Relaxed surfaces of SrO2 (P3121)

Miller indices refer to the conventional cell with roughly a = 3.9 Å, c = 9.6 Å. A slab's termination, or an adsorbate's site, needn't be the most stable one. Unless it was free, the lattice is the bulk crystal's, which may come from another functional.

A (10-12) slab (24 O and 12 Sr atoms), relaxed in r2SCAN with the first 18 atoms held:
36
Lattice="3.9158 0 0 0 11.8081 0 0 0 25.186" pbc="T T F"
O 2.369 1.292 10.476
Sr 0.414 11.457 10.867
O 3.205 8.813 10.976
O 2.258 9.929 11.092
Sr 1.13 7.283 11.205
O 2.258 4.637 11.318
O 3.205 5.754 11.434
Sr 0.414 3.11 11.543
O 2.369 1.466 11.934
O 0.411 11.153 13.252
Sr 2.372 9.509 13.643
O 1.247 6.866 13.752
O 0.3 7.982 13.868
Sr 3.088 5.336 13.981
O 0.3 2.69 14.094
O 1.247 3.806 14.21
Sr 2.372 1.162 14.319
O 0.411 11.327 14.71
O 3.875 3.141 7.736
Sr 1.915 1.485 8.137
O 1.109 10.873 8.331
O 3.852 11.769 8.381
Sr 3.062 9.332 8.547
O 1.228 7.856 8.602
Sr 2.652 5.068 8.83
O 0.627 6.536 8.825
O 0.642 3.432 9.042
O 2.6 9.187 16.144
O 2.585 6.083 16.361
Sr 0.694 7.551 16.356
Sr 1.104 3.287 16.639
O 3.186 4.763 16.584
O 1.894 0.85 16.805
O 3.067 1.747 16.855
Sr 3.873 11.134 17.049
O 1.917 9.478 17.45

A (10-12) slab (24 O and 12 Sr atoms), relaxed in r2SCAN with the first 18 atoms held:
36
Lattice="3.9158 0 0 0 11.8081 0 0 0 27.8219" pbc="T T F"
O 2.369 1.292 11.794
Sr 0.414 11.457 12.184
O 3.205 8.813 12.294
O 2.258 9.929 12.41
Sr 1.13 7.283 12.523
O 2.258 4.637 12.636
O 3.205 5.754 12.751
Sr 0.414 3.11 12.861
O 2.369 1.466 13.252
O 0.411 11.153 14.57
Sr 2.372 9.509 14.96
O 1.247 6.866 15.07
O 0.3 7.982 15.186
Sr 3.088 5.336 15.299
O 0.3 2.69 15.412
O 1.247 3.806 15.527
Sr 2.372 1.162 15.637
O 0.411 11.327 16.028
O 0.739 3.625 9.027
Sr 2.043 1.49 9.486
O 0.021 11.759 9.454
O 1.144 10.873 9.828
O 1.29 7.816 9.878
Sr 3.117 9.299 9.85
Sr 2.632 5.079 10.053
O 0.585 6.567 10.188
O 0.167 3.055 10.3
O 2.125 9.564 17.521
O 2.542 6.052 17.634
Sr 0.674 7.54 17.769
O 3.248 4.804 17.944
O 3.102 1.746 17.994
Sr 1.159 3.32 17.971
Sr 0.085 11.129 18.336
O 1.978 0.86 18.368
O 2.697 8.994 18.795
